Relaxed structures from a DFT study of a Si dangling bond (backed by three Si) near the interface of Si2N2O on Si(001)

They can include metastable forms and reference structures, such as a clean host or a free molecule. Learned potentials proposed many of the starting structures, and made any amorphous part.

A reaction's end (H9N50O25Si161, net moment 1 μB), relaxed in r2SCAN:
245
Lattice="11.5491 0 0 0 11.5491 0 -0.0578 0.2343 28.0609" pbc="T T T"
O 7.369 7.478 0.108
N 11.313 0.228 0.17
N 3.506 3.304 0.363
H 0.147 6.522 0.498
Si 9.488 3.915 0.712
Si 6.532 11.482 0.671
Si 1.371 0.306 0.887
Si 5.102 3.688 0.919
Si 1.358 7.642 0.88
Si 5.9 7.632 0.864
Si 9.688 0.108 0.984
Si 10.423 7.812 1.035
Si 2.081 3.987 1.146
Si 1.861 9.768 2.02
Si 5.815 1.805 2.108
Si 9.602 5.858 2.089
Si 5.949 9.645 2.099
Si 9.52 2.071 2.248
Si 5.582 5.707 2.18
Si 9.713 9.715 2.287
Si 1.67 2.054 2.415
Si 1.94 5.931 2.387
Si 3.874 9.745 3.366
Si 3.806 1.907 3.486
Si 7.631 5.819 3.455
Si 7.621 1.992 3.594
Si 11.468 5.79 3.592
Si 7.753 9.639 3.594
Si 0.075 9.747 3.615
Si 11.354 2.037 3.739
Si 3.839 5.923 3.704
Si 7.68 0.046 4.93
Si 3.833 3.872 4.872
Si 7.663 3.939 4.901
Si 7.671 7.711 4.919
Si 11.523 7.769 4.92
Si 3.86 7.898 4.918
Si 3.816 11.585 4.882
Si 11.501 0.074 5.013
Si 11.471 3.949 5.038
Si 1.916 0.073 6.295
Si 5.739 0.066 6.266
Si 1.921 3.897 6.266
Si 5.738 3.935 6.256
Si 9.539 3.937 6.333
Si 1.916 7.788 6.272
Si 5.76 7.806 6.306
Si 9.595 7.752 6.301
Si 9.57 11.597 6.339
Si 1.915 2 7.649
Si 5.75 2.012 7.618
Si 1.933 5.829 7.61
Si 5.728 5.843 7.64
Si 9.576 1.998 7.667
Si 9.581 5.84 7.689
Si 1.893 9.701 7.656
Si 5.755 9.727 7.67
Si 9.569 9.678 7.688
Si 3.837 2.029 8.998
Si 7.652 2.007 9.016
Si 11.524 2.003 8.996
Si 0.006 5.802 8.981
Si 3.815 5.82 9.015
Si 7.644 5.834 9.028
Si 3.822 9.718 9.023
Si 11.524 9.692 9.021
Si 7.652 9.723 9.058
Si 0.001 7.723 10.322
Si 3.82 7.757 10.334
Si -0.021 0.096 10.364
Si 3.831 0.13 10.368
Si 7.657 0.12 10.41
Si -0.009 3.902 10.398
Si 3.811 3.909 10.421
Si 7.657 3.903 10.414
Si 7.64 7.764 10.36
Si 9.611 7.73 11.636
Si 9.612 0.108 11.729
Si 1.909 0.167 11.724
Si 5.717 7.726 11.71
Si 1.913 7.761 11.696
Si 5.723 0.131 11.774
Si 1.889 3.902 11.818
Si 5.73 3.883 11.794
Si 9.609 3.895 11.763
Si 9.623 9.656 12.947
Si 1.904 9.745 12.954
Si 5.694 9.678 12.987
Si 5.746 5.817 13.118
Si 1.92 5.875 13.118
Si 9.573 5.861 13.059
Si 9.655 1.984 13.178
Si 1.887 2 13.263
Si 5.719 2.013 13.257
Si 7.667 9.544 14.206
Si 3.771 9.701 14.339
Si -0.002 9.828 14.279
Si 11.491 5.994 14.39
Si 7.733 1.941 14.528
Si 3.85 5.803 14.512
Si 7.677 5.778 14.471
Si 3.788 1.989 14.71
Si 11.515 2.042 14.692
Si 7.66 11.369 15.594
Si 3.778 7.807 15.72
Si 7.601 7.751 15.734
Si -0.02 8 15.667
Si 0.002 4.192 15.849
Si 7.823 3.89 15.905
Si 3.797 11.445 15.909
Si 11.438 11.496 15.94
Si 3.808 4.006 16.089
Si 9.56 8.223 16.909
Si 5.846 10.695 16.895
Si 1.856 7.87 17.081
Si 5.652 8.181 17.062
Si 5.899 3.674 17.226
Si 9.368 11.122 17.167
Si 9.74 4.42 17.323
Si 1.8 4.647 17.326
Si 1.827 11.11 17.255
O 9.292 1.013 18
N 1.69 6.307 18.028
N 1.907 9.45 17.978
N 9.106 9.592 18.053
N 6.09 2.198 18.261
H 10.083 3.35 18.284
O 5.321 7.272 18.432
O 1.49 3.511 18.491
Si 9.774 6.582 18.464
N 1.933 0.666 18.599
N 6.314 4.699 18.622
Si 6.161 0.5 18.723
N 8.264 7.156 19.091
Si 1.729 2.21 19.418
Si 5.506 5.981 19.422
Si 8.856 1.464 19.484
Si 6.648 3.269 19.504
Si 8.304 8.851 19.478
N 11.025 7.047 19.645
N 4.862 11.216 19.601
Si 3.32 0.348 19.704
Si 1.12 6.558 19.682
Si 1.659 9.458 19.682
N 7.504 0.482 19.872
H 7.919 6.675 19.917
O 6.82 9.389 19.929
N 3.376 2.057 19.958
N 8.248 3.022 19.967
N 4.112 5.139 19.994
O 0.08 9.659 20.026
N 2.111 7.914 20.337
O 10.129 1.172 20.443
N 2.521 10.636 20.6
Si 4.123 3.415 20.66
Si 10.85 8.404 20.721
Si 5.516 10.014 20.745
O 5.715 3.123 20.843
N 1.343 5.314 20.783
O 6.276 6.476 20.828
N 0.813 2.489 20.938
N 9.231 8.79 20.943
Si 3.003 5.474 21.241
N 4.733 8.592 21.431
Si 7.497 0.339 21.589
Si 10.85 2.07 21.592
Si 8.436 3.27 21.684
O 10.048 3.499 21.787
Si 1.345 3.902 21.786
Si 3.081 8.132 21.804
N 3.063 3.879 21.875
N 6.029 11.138 21.985
H 7.696 4.443 22.127
Si 5.915 7.453 22.105
O -0.018 8.198 22.185
Si 2.42 10.785 22.274
N 8.717 10.981 22.336
N 8.039 1.774 22.488
N 3.062 6.583 22.515
Si 8.689 9.297 22.483
N 7.172 8.481 22.747
O 3.611 11.736 22.716
O 1.073 11.427 22.841
N 2.593 9.264 22.979
Si 5.133 0.328 23.214
N 10.752 1.426 23.215
Si 9.138 0.719 23.408
N 5.166 2.039 23.382
H 6.043 2.54 23.42
N 0.808 4.261 23.433
N 5.392 6.385 23.461
H 6.784 8.823 23.628
Si 11.107 8.079 23.747
Si 0.811 1.087 23.892
O 7.956 6.066 23.871
N 10.539 6.503 23.94
N 9.739 9.128 23.916
N 2.194 2.129 23.964
Si 3.785 5.972 23.986
Si 3.868 2.607 24.299
N 3.495 4.316 24.445
Si 11.323 5.104 24.419
Si 6.532 5.965 24.611
Si 2.204 9.366 24.636
Si 1.886 3.686 24.681
Si 9.219 5.949 24.83
N 0.892 8.218 24.842
N 5.405 11.353 24.809
H 1.788 10.7 24.949
N 8.518 11.566 24.903
N 9.88 4.357 25.017
H 5.208 10.407 25.111
O 6.548 4.462 25.219
Si 9.205 10.036 25.28
N 3.231 6.794 25.398
O 0.56 0.713 25.454
O 3.48 9.308 25.716
O 6.442 7.103 25.782
N 0.696 5.527 25.861
Si 1.535 6.982 25.863
N 4.118 2.066 25.967
Si 5.409 0.967 26.067
N 6.854 1.95 26.14
O 8.076 9.191 26.109
O 8.932 6.693 26.249
N 9.786 1.739 26.322
N 1.626 3.239 26.347
O 10.41 10.489 26.284
Si 8.25 0.98 26.365
Si 9.761 3.434 26.443
Si 10.97 0.477 26.543
Si 6.87 3.618 26.593
Si 7.706 7.704 26.607
Si 3.576 7.96 26.634
Si 2.933 2.417 27.145
Si 0.796 4.432 27.269
N 8.365 3.884 27.357
N 2.02 7.687 27.372
O 5.439 11.651 27.457
O 5.777 4.232 27.575
N 10.783 3.984 27.695
O 4.739 8.039 27.719
H 10.068 8.225 27.664
O 2.394 0.995 27.785
N 8.132 0.288 28.002

A reaction's end (H9N50O25Si161, net moment 1 μB), relaxed in r2SCAN:
245
Lattice="11.5491 0 0 0 11.5491 0 -0.0578 0.2343 28.0609" pbc="T T T"
O 7.335 7.483 0.115
N 11.32 0.238 0.17
N 3.496 3.325 0.362
Si 9.483 3.9 0.725
Si 6.532 11.484 0.669
Si 1.376 0.33 0.895
Si 5.095 3.694 0.925
Si 5.875 7.631 0.884
Si 1.355 7.757 0.912
Si 9.693 0.096 0.982
Si 2.07 4.013 1.143
Si 10.477 7.763 1.132
Si 1.883 9.801 2.037
Si 5.81 1.806 2.107
Si 9.599 5.831 2.123
Si 5.948 9.648 2.103
Si 5.575 5.703 2.195
Si 9.523 2.053 2.256
Si 9.73 9.673 2.255
Si 1.667 2.079 2.416
Si 1.917 5.97 2.365
Si 3.883 9.753 3.379
Si 3.803 1.911 3.487
Si 7.622 5.8 3.47
Si 7.619 1.982 3.593
Si 11.471 5.764 3.607
Si 7.768 9.616 3.579
Si 0.077 9.735 3.611
Si 11.356 2.033 3.747
Si 3.816 5.92 3.697
Si 3.82 0.04 4.887
Si 3.828 3.873 4.875
Si 7.661 3.923 4.91
Si 7.673 7.699 4.92
Si 11.525 7.757 4.918
Si 3.857 7.891 4.917
Si 7.69 11.579 4.917
Si 11.506 0.066 5.013
Si 11.478 3.934 5.058
Si 1.919 0.066 6.299
Si 5.748 0.057 6.26
Si 1.927 3.884 6.28
Si 5.734 3.928 6.259
Si 9.539 3.929 6.341
Si 9.598 7.744 6.301
Si 1.915 7.781 6.274
Si 5.759 7.798 6.304
Si 9.573 11.59 6.337
Si 5.754 2.002 7.617
Si 1.935 5.822 7.614
Si 5.729 5.837 7.641
Si 1.92 1.988 7.659
Si 9.577 1.99 7.67
Si 9.582 5.835 7.692
Si 1.895 9.693 7.659
Si 5.756 9.72 7.667
Si 9.572 9.671 7.687
Si 3.843 2.017 9.002
Si 7.653 2.002 9.017
Si 11.526 1.996 9
Si 0.007 5.797 8.983
Si 3.818 5.814 9.017
Si 7.645 5.83 9.03
Si 3.825 9.711 9.024
Si 11.525 9.687 9.022
Si 7.653 9.718 9.057
Si 0.003 7.718 10.323
Si 3.823 7.751 10.335
Si -0.02 0.09 10.366
Si 3.835 0.121 10.372
Si 7.658 0.115 10.411
Si -0.007 3.896 10.4
Si 3.815 3.901 10.42
Si 7.659 3.899 10.415
Si 7.641 7.761 10.36
Si 9.612 7.726 11.636
Si 9.612 0.104 11.729
Si 1.911 0.162 11.726
Si 5.719 7.723 11.711
Si 1.915 7.757 11.696
Si 5.727 0.125 11.776
Si 1.892 3.897 11.817
Si 5.733 3.88 11.794
Si 9.61 3.892 11.764
Si 9.625 9.653 12.948
Si 1.906 9.741 12.955
Si 5.697 9.674 12.989
Si 5.747 5.813 13.119
Si 1.922 5.871 13.117
Si 9.574 5.858 13.059
Si 9.656 1.981 13.179
Si 1.889 1.996 13.263
Si 5.721 2.01 13.257
Si 7.669 9.542 14.206
Si 3.774 9.699 14.339
Si 0 9.826 14.279
Si 11.492 5.991 14.389
Si 7.734 1.939 14.529
Si 3.852 5.801 14.512
Si 7.678 5.776 14.472
Si 3.79 1.987 14.709
Si 11.517 2.041 14.691
Si 7.662 11.368 15.594
Si 7.601 7.75 15.734
Si 3.781 7.805 15.721
Si -0.018 7.997 15.665
Si 0.002 4.19 15.849
Si 7.823 3.889 15.906
Si 3.8 11.444 15.908
Si 11.439 11.495 15.938
Si 3.808 4.004 16.089
Si 9.561 8.223 16.905
Si 5.849 10.695 16.895
Si 1.858 7.871 17.078
Si 5.653 8.18 17.064
Si 5.899 3.674 17.227
Si 9.37 11.123 17.167
Si 9.74 4.418 17.322
Si 1.8 4.648 17.325
Si 1.828 11.112 17.252
O 9.292 1.013 18.001
N 1.694 6.308 18.026
N 1.906 9.452 17.975
N 9.108 9.591 18.051
N 6.091 2.199 18.263
H 10.082 3.351 18.287
O 5.323 7.273 18.435
O 1.488 3.516 18.493
Si 9.773 6.582 18.457
N 1.936 0.673 18.593
N 6.31 4.699 18.625
Si 6.162 0.501 18.723
N 8.264 7.155 19.089
Si 1.728 2.214 19.416
Si 5.507 5.983 19.426
Si 8.855 1.466 19.485
Si 6.646 3.269 19.507
Si 8.304 8.851 19.475
N 11.026 7.047 19.635
N 4.862 11.22 19.602
Si 3.321 0.354 19.7
Si 1.121 6.559 19.679
Si 1.658 9.46 19.679
N 7.505 0.483 19.873
H 7.922 6.675 19.916
O 6.822 9.393 19.924
N 3.375 2.062 19.957
N 8.246 3.023 19.971
N 4.111 5.146 20.002
O 0.08 9.659 20.025
N 2.113 7.917 20.334
O 10.129 1.173 20.444
N 2.518 10.642 20.592
Si 4.12 3.42 20.663
Si 10.848 8.401 20.711
Si 5.518 10.015 20.742
O 5.712 3.125 20.845
N 1.341 5.319 20.785
O 6.282 6.473 20.833
N 0.81 2.492 20.937
N 9.231 8.789 20.941
Si 3 5.479 21.248
N 4.739 8.588 21.421
Si 7.498 0.339 21.589
Si 10.849 2.07 21.593
Si 8.435 3.269 21.688
O 10.047 3.498 21.791
Si 1.34 3.906 21.785
Si 3.087 8.136 21.799
N 3.058 3.882 21.878
N 6.03 11.138 21.985
H 7.696 4.442 22.135
Si 5.917 7.454 22.106
O -0.019 8.18 22.172
Si 2.427 10.796 22.264
N 8.719 10.981 22.335
N 8.039 1.773 22.49
N 3.055 6.591 22.522
Si 8.693 9.298 22.481
O 3.612 0.215 22.689
N 7.173 8.486 22.745
O 1.079 11.424 22.845
N 2.624 9.282 22.971
Si 5.13 0.337 23.207
N 10.753 1.423 23.216
Si 9.137 0.717 23.41
N 5.17 2.048 23.385
H 6.049 2.545 23.433
N 0.798 4.265 23.433
N 5.383 6.391 23.464
H 6.775 8.847 23.614
Si 11.113 8.073 23.734
Si 0.814 1.087 23.892
O 7.944 6.081 23.881
N 9.752 9.135 23.912
N 2.195 2.132 23.959
Si 3.777 5.978 23.995
N 10.524 6.51 23.965
Si 3.868 2.613 24.3
N 3.489 4.32 24.444
Si 11.308 5.102 24.423
Si 6.52 5.98 24.621
Si 2.224 9.36 24.623
Si 1.881 3.686 24.675
Si 9.2 5.946 24.846
N 0.934 8.194 24.785
N 5.388 11.357 24.803
N 8.511 11.561 24.903
N 9.864 4.355 25.02
H 1.785 10.685 24.952
H 5.204 10.409 25.104
O 6.546 4.479 25.234
Si 9.212 10.035 25.281
N 3.222 6.776 25.427
O 0.572 0.719 25.456
O 3.475 9.291 25.728
O 6.413 7.132 25.779
N 0.679 5.524 25.866
Si 1.522 6.976 25.863
N 4.119 2.075 25.969
Si 5.407 0.97 26.064
N 6.853 1.952 26.136
O 8.11 9.174 26.128
N 9.785 1.743 26.316
N 1.623 3.234 26.34
O 8.874 6.645 26.283
O 10.414 10.512 26.279
Si 8.249 0.98 26.364
Si 9.751 3.436 26.449
Si 10.978 0.495 26.544
H 11.018 8.333 26.453
Si 6.865 3.619 26.6
Si 7.68 7.702 26.62
Si 3.545 7.948 26.658
H 10.608 7.852 26.85
Si 2.934 2.427 27.146
Si 0.79 4.417 27.261
N 8.358 3.87 27.371
N 1.967 7.687 27.382
O 5.442 11.649 27.451
O 5.773 4.231 27.582
N 10.776 3.991 27.698
O 2.402 1.006 27.791
O 4.693 8.026 27.757
N 8.133 0.288 28

A reaction's end (H9N50O25Si161, net moment 1 μB), relaxed in r2SCAN:
245
Lattice="11.5491 0 0 0 11.5491 0 -0.0578 0.2343 28.0609" pbc="T T T"
O 7.335 7.483 0.114
N 11.32 0.238 0.17
N 3.496 3.325 0.362
Si 9.483 3.9 0.726
Si 6.532 11.484 0.669
Si 1.376 0.33 0.895
Si 5.094 3.694 0.925
Si 5.875 7.631 0.884
Si 1.355 7.757 0.912
Si 9.693 0.096 0.982
Si 2.07 4.013 1.143
Si 10.476 7.763 1.131
Si 1.883 9.801 2.037
Si 5.81 1.806 2.107
Si 9.599 5.831 2.123
Si 5.948 9.648 2.103
Si 5.575 5.703 2.194
Si 9.523 2.053 2.256
Si 9.73 9.673 2.255
Si 1.667 2.079 2.416
Si 1.917 5.97 2.365
Si 3.883 9.753 3.379
Si 3.803 1.911 3.487
Si 7.622 5.799 3.47
Si 7.619 1.982 3.593
Si 11.472 5.764 3.607
Si 7.768 9.616 3.579
Si 0.077 9.734 3.611
Si 11.356 2.033 3.747
Si 3.816 5.92 3.697
Si 3.82 0.04 4.887
Si 3.828 3.873 4.875
Si 7.661 3.923 4.91
Si 7.673 7.699 4.92
Si 11.525 7.756 4.918
Si 3.857 7.891 4.917
Si 7.69 11.579 4.917
Si 11.506 0.066 5.013
Si 11.478 3.933 5.058
Si 1.919 0.066 6.299
Si 5.748 0.057 6.26
Si 1.927 3.884 6.281
Si 5.734 3.928 6.259
Si 9.539 3.929 6.341
Si 9.598 7.744 6.301
Si 1.915 7.781 6.275
Si 5.759 7.798 6.304
Si 9.574 11.59 6.337
Si 5.754 2.002 7.617
Si 1.935 5.822 7.614
Si 5.729 5.837 7.641
Si 1.92 1.988 7.659
Si 9.577 1.989 7.67
Si 9.582 5.834 7.692
Si 1.895 9.693 7.659
Si 5.756 9.72 7.667
Si 9.572 9.671 7.687
Si 3.843 2.017 9.002
Si 7.653 2.002 9.017
Si 11.526 1.996 9
Si 0.007 5.797 8.983
Si 3.818 5.814 9.017
Si 7.645 5.83 9.03
Si 3.825 9.711 9.024
Si 11.525 9.687 9.022
Si 7.653 9.718 9.057
Si 0.003 7.719 10.323
Si 3.823 7.751 10.335
Si -0.02 0.09 10.366
Si 3.835 0.121 10.372
Si 7.658 0.115 10.411
Si -0.007 3.896 10.4
Si 3.815 3.901 10.42
Si 7.659 3.899 10.415
Si 7.641 7.761 10.36
Si 9.612 7.726 11.636
Si 9.612 0.104 11.729
Si 1.911 0.162 11.726
Si 5.719 7.723 11.711
Si 1.915 7.757 11.696
Si 5.727 0.125 11.776
Si 1.892 3.897 11.817
Si 5.733 3.88 11.794
Si 9.61 3.892 11.764
Si 9.625 9.653 12.948
Si 1.906 9.741 12.955
Si 5.697 9.674 12.989
Si 5.747 5.813 13.119
Si 1.922 5.871 13.117
Si 9.574 5.858 13.059
Si 9.656 1.981 13.179
Si 1.889 1.996 13.263
Si 5.721 2.01 13.257
Si 7.669 9.542 14.207
Si 3.774 9.698 14.339
Si 0 9.826 14.279
Si 11.492 5.991 14.389
Si 7.734 1.939 14.529
Si 3.852 5.801 14.512
Si 7.678 5.776 14.472
Si 3.79 1.987 14.709
Si 11.517 2.041 14.691
Si 7.662 11.368 15.594
Si 7.601 7.75 15.734
Si 3.781 7.805 15.721
Si -0.018 7.997 15.665
Si 0.003 4.19 15.849
Si 7.823 3.889 15.906
Si 3.8 11.444 15.908
Si 11.439 11.496 15.939
Si 3.808 4.004 16.089
Si 9.561 8.223 16.905
Si 5.849 10.695 16.895
Si 1.858 7.871 17.079
Si 5.653 8.18 17.064
Si 5.899 3.675 17.227
Si 9.37 11.123 17.167
Si 9.74 4.418 17.322
Si 1.8 4.648 17.325
Si 1.828 11.112 17.252
O 9.292 1.013 18.001
N 1.694 6.308 18.026
N 1.906 9.452 17.975
N 9.108 9.592 18.051
N 6.091 2.199 18.263
H 10.082 3.351 18.287
O 5.323 7.274 18.436
O 1.488 3.516 18.493
Si 9.773 6.582 18.457
N 1.935 0.673 18.593
N 6.31 4.699 18.625
Si 6.162 0.501 18.723
N 8.265 7.155 19.088
Si 1.728 2.214 19.416
Si 5.507 5.983 19.426
Si 8.855 1.466 19.485
Si 6.646 3.27 19.507
Si 8.304 8.851 19.475
N 11.026 7.047 19.635
N 4.862 11.22 19.602
Si 3.321 0.354 19.7
Si 1.121 6.559 19.679
Si 1.658 9.46 19.679
N 7.505 0.483 19.873
H 7.921 6.675 19.915
O 6.822 9.393 19.923
N 3.375 2.062 19.957
N 8.246 3.023 19.971
N 4.111 5.146 20.003
O 0.08 9.659 20.025
N 2.114 7.917 20.334
O 10.128 1.173 20.444
N 2.518 10.642 20.592
Si 4.119 3.42 20.663
Si 10.848 8.401 20.711
Si 5.518 10.015 20.742
O 5.712 3.125 20.845
N 1.34 5.32 20.785
O 6.282 6.473 20.833
N 0.81 2.492 20.937
N 9.231 8.789 20.941
Si 3 5.479 21.249
N 4.739 8.588 21.421
Si 7.498 0.339 21.589
Si 10.849 2.07 21.593
Si 8.435 3.269 21.688
O 10.047 3.498 21.791
Si 1.34 3.906 21.785
Si 3.087 8.136 21.799
N 3.058 3.883 21.878
N 6.03 11.138 21.985
H 7.696 4.442 22.135
Si 5.918 7.454 22.106
O -0.019 8.18 22.172
Si 2.427 10.797 22.265
N 8.719 10.981 22.335
N 8.039 1.773 22.49
N 3.054 6.592 22.522
Si 8.694 9.298 22.481
O 3.612 0.215 22.688
N 7.173 8.486 22.745
O 1.079 11.424 22.845
N 2.624 9.282 22.971
Si 5.13 0.337 23.207
N 10.753 1.423 23.216
Si 9.137 0.717 23.41
N 5.17 2.048 23.385
H 6.049 2.545 23.435
N 0.798 4.265 23.433
N 5.383 6.391 23.464
H 6.775 8.848 23.614
Si 11.113 8.073 23.734
Si 0.814 1.088 23.892
O 7.944 6.082 23.881
N 9.752 9.135 23.912
N 2.195 2.133 23.959
Si 3.777 5.978 23.995
N 10.524 6.51 23.965
Si 3.868 2.613 24.3
N 3.489 4.32 24.444
Si 11.308 5.102 24.423
Si 6.52 5.98 24.621
Si 2.224 9.36 24.623
Si 1.881 3.686 24.675
Si 9.2 5.947 24.846
N 0.934 8.193 24.784
N 5.388 11.357 24.803
N 8.511 11.561 24.903
N 9.864 4.356 25.02
H 1.785 10.684 24.953
H 5.205 10.409 25.104
O 6.546 4.479 25.233
Si 9.212 10.035 25.281
N 3.222 6.776 25.427
O 0.572 0.719 25.456
O 3.475 9.291 25.728
O 6.413 7.132 25.779
N 0.679 5.524 25.866
Si 1.522 6.976 25.862
N 4.119 2.075 25.969
Si 5.407 0.97 26.064
N 6.853 1.952 26.136
O 8.11 9.174 26.128
N 9.786 1.743 26.316
N 1.623 3.234 26.34
O 8.874 6.646 26.283
O 10.414 10.512 26.279
Si 8.249 0.98 26.364
Si 9.751 3.436 26.449
Si 10.978 0.495 26.544
H 11.018 8.335 26.452
Si 6.865 3.619 26.6
Si 7.681 7.702 26.62
Si 3.545 7.948 26.658
H 10.61 7.855 26.851
Si 2.934 2.427 27.146
Si 0.79 4.417 27.261
N 8.358 3.871 27.371
N 1.967 7.687 27.382
O 5.442 11.649 27.451
O 5.772 4.231 27.582
N 10.776 3.991 27.698
O 2.402 1.006 27.791
O 4.693 8.026 27.757
N 8.133 0.288 28

A reaction's end (H9N50O25Si161, net moment 1 μB), relaxed in r2SCAN:
245
Lattice="11.5491 0 0 0 11.5491 0 -0.0578 0.2343 28.0609" pbc="T T T"
O 7.366 7.485 0.104
N 11.318 0.217 0.176
N 3.506 3.316 0.364
Si 9.491 3.906 0.726
Si 10.673 7.428 0.659
Si 6.535 11.489 0.671
Si 1.375 0.328 0.897
Si 5.103 3.698 0.92
Si 5.904 7.645 0.865
Si 1.454 7.777 0.898
Si 9.687 0.092 0.984
Si 2.085 4.021 1.137
Si 1.906 9.812 2.036
Si 5.816 1.813 2.107
Si 9.61 5.868 2.098
Si 5.956 9.656 2.105
Si 9.524 2.057 2.249
Si 5.58 5.718 2.177
Si 9.683 9.745 2.34
Si 1.668 2.087 2.408
Si 1.941 5.978 2.365
Si 3.895 9.764 3.386
Si 3.805 1.918 3.482
Si 7.629 5.843 3.451
Si 7.622 2.002 3.592
Si 11.48 5.765 3.588
Si 0.083 9.699 3.588
Si 7.738 9.66 3.623
Si 11.357 2.027 3.738
Si 3.834 5.928 3.698
Si 3.821 0.052 4.89
Si 7.669 0.07 4.948
Si 3.835 3.879 4.871
Si 7.67 3.954 4.893
Si 7.667 7.722 4.929
Si 11.527 7.744 4.918
Si 3.863 7.899 4.918
Si 11.497 0.048 4.99
Si 11.477 3.937 5.041
Si 1.911 0.065 6.287
Si 5.733 0.082 6.282
Si 1.926 3.893 6.268
Si 5.743 3.944 6.252
Si 9.543 3.94 6.332
Si 1.919 7.783 6.272
Si 5.757 7.809 6.313
Si 9.598 7.75 6.299
Si 9.574 11.595 6.333
Si 1.914 1.994 7.646
Si 5.752 2.027 7.625
Si 1.936 5.825 7.611
Si 5.729 5.845 7.643
Si 9.581 1.998 7.662
Si 9.584 5.841 7.69
Si 1.894 9.697 7.654
Si 5.755 9.733 7.673
Si 9.573 9.677 7.686
Si 3.835 2.03 8.999
Si 7.657 2.008 9.015
Si 11.526 2.004 8.996
Si 0.008 5.803 8.982
Si 3.817 5.819 9.018
Si 7.647 5.835 9.029
Si 3.822 9.718 9.024
Si 11.526 9.693 9.021
Si 7.655 9.723 9.057
Si 0.003 7.724 10.322
Si 3.822 7.757 10.334
Si -0.019 0.097 10.363
Si 3.834 0.131 10.368
Si 7.66 0.121 10.41
Si -0.007 3.902 10.399
Si 3.81 3.909 10.423
Si 7.661 3.903 10.415
Si 7.643 7.766 10.36
Si 9.613 7.73 11.636
Si 9.615 0.108 11.728
Si 1.911 0.168 11.724
Si 5.719 7.726 11.709
Si 1.915 7.762 11.696
Si 5.727 0.13 11.773
Si 1.889 3.903 11.821
Si 5.732 3.882 11.792
Si 9.612 3.896 11.765
Si 9.627 9.657 12.947
Si 1.906 9.746 12.954
Si 5.697 9.678 12.987
Si 5.748 5.816 13.117
Si 1.921 5.876 13.119
Si 9.576 5.862 13.059
Si 9.658 1.984 13.179
Si 1.889 2 13.264
Si 5.722 2.012 13.257
Si 7.67 9.544 14.206
Si 3.774 9.701 14.338
Si 0.001 9.829 14.28
Si 11.492 5.995 14.392
Si 7.736 1.94 14.529
Si 3.852 5.804 14.511
Si 7.679 5.778 14.471
Si 3.79 1.989 14.709
Si 11.517 2.043 14.694
Si 7.664 11.369 15.594
Si 3.78 7.808 15.719
Si 7.604 7.751 15.734
Si -0.017 8.001 15.668
Si 0.003 4.193 15.85
Si 7.826 3.89 15.905
Si 3.8 11.445 15.91
Si 11.441 11.496 15.941
Si 3.81 4.006 16.087
Si 9.563 8.223 16.911
Si 5.849 10.695 16.895
Si 1.858 7.87 17.082
Si 5.654 8.18 17.061
Si 5.901 3.673 17.224
Si 9.37 11.121 17.168
Si 9.742 4.42 17.325
Si 1.802 4.647 17.326
Si 1.83 11.108 17.256
O 9.294 1.012 18
N 1.692 6.307 18.027
N 1.908 9.45 17.981
N 9.108 9.592 18.054
N 6.09 2.197 18.259
H 10.086 3.35 18.284
O 5.322 7.27 18.429
O 1.494 3.507 18.487
Si 9.776 6.583 18.467
N 1.935 0.663 18.6
N 6.316 4.697 18.62
Si 6.16 0.499 18.723
N 8.266 7.157 19.093
Si 1.731 2.208 19.415
Si 5.507 5.979 19.419
Si 8.857 1.462 19.485
Si 6.65 3.267 19.501
Si 8.306 8.851 19.481
N 11.027 7.046 19.648
N 4.862 11.214 19.601
Si 3.32 0.346 19.708
Si 1.122 6.556 19.683
Si 1.66 9.458 19.686
N 7.504 0.481 19.872
H 7.919 6.675 19.917
O 6.822 9.39 19.932
N 3.378 2.055 19.958
N 8.249 3.021 19.964
N 4.115 5.137 19.992
O 0.082 9.657 20.033
N 2.112 7.914 20.338
O 10.129 1.171 20.445
N 2.522 10.635 20.606
Si 4.126 3.412 20.66
Si 10.853 8.402 20.727
Si 5.516 10.014 20.748
O 5.718 3.121 20.841
N 1.347 5.309 20.778
O 6.278 6.478 20.824
N 0.814 2.486 20.932
N 9.234 8.789 20.946
Si 3.005 5.471 21.239
N 4.733 8.593 21.433
Si 7.495 0.34 21.59
Si 10.851 2.071 21.591
Si 8.435 3.271 21.68
O 10.047 3.5 21.783
Si 1.35 3.895 21.782
Si 3.081 8.132 21.807
N 3.067 3.877 21.876
N 6.026 11.143 21.986
H 7.696 4.445 22.122
Si 5.917 7.453 22.102
O -0.017 8.194 22.193
Si 2.417 10.784 22.281
N 8.716 10.982 22.337
N 8.038 1.776 22.485
N 3.063 6.582 22.512
Si 8.691 9.298 22.484
N 7.172 8.483 22.745
O 3.608 11.734 22.726
O 1.073 11.432 22.847
N 2.587 9.261 22.984
Si 5.131 0.334 23.217
N 10.751 1.43 23.216
Si 9.138 0.723 23.406
N 5.155 2.046 23.382
H 6.03 2.551 23.422
N 0.801 4.251 23.416
N 5.396 6.377 23.452
H 6.778 8.833 23.62
Si 11.11 8.079 23.757
Si 0.81 1.095 23.896
O 7.959 6.068 23.872
N 9.741 9.13 23.918
N 2.183 2.144 23.97
Si 3.79 5.97 23.979
N 10.541 6.506 23.952
Si 3.852 2.61 24.301
Si 11.319 5.095 24.399
N 3.489 4.322 24.451
Si 6.534 5.969 24.608
Si 2.202 9.361 24.644
Si 1.874 3.712 24.701
Si 9.218 5.955 24.838
N 5.414 11.36 24.81
N 0.895 8.205 24.858
N 8.518 11.575 24.901
N 9.88 4.364 25.029
H 1.77 10.69 24.954
H 5.23 10.412 25.111
O 6.554 4.469 25.224
Si 9.2 10.042 25.277
N 3.248 6.801 25.387
O 0.56 0.709 25.456
O 3.476 9.314 25.723
N 0.762 5.471 25.812
O 6.43 7.113 25.773
Si 1.554 6.965 25.868
N 4.12 2.068 25.968
Si 5.413 0.973 26.067
N 6.858 1.957 26.144
O 8.057 9.207 26.097
O 8.916 6.714 26.244
N 9.789 1.74 26.328
O 10.403 10.492 26.283
Si 8.252 0.984 26.366
N 1.625 3.204 26.358
Si 10.972 0.477 26.548
Si 9.762 3.434 26.451
Si 6.874 3.625 26.598
Si 7.69 7.721 26.601
Si 3.596 7.957 26.626
Si 2.94 2.41 27.152
Si 0.801 4.406 27.261
N 8.368 3.888 27.365
N 2.056 7.653 27.383
O 5.442 11.657 27.458
O 5.78 4.24 27.577
N 10.788 3.977 27.703
H 10.961 6.606 27.702
O 4.753 8.067 27.715
O 2.414 0.987 27.8
H 9.897 8.649 27.888
N 8.134 0.287 28.001
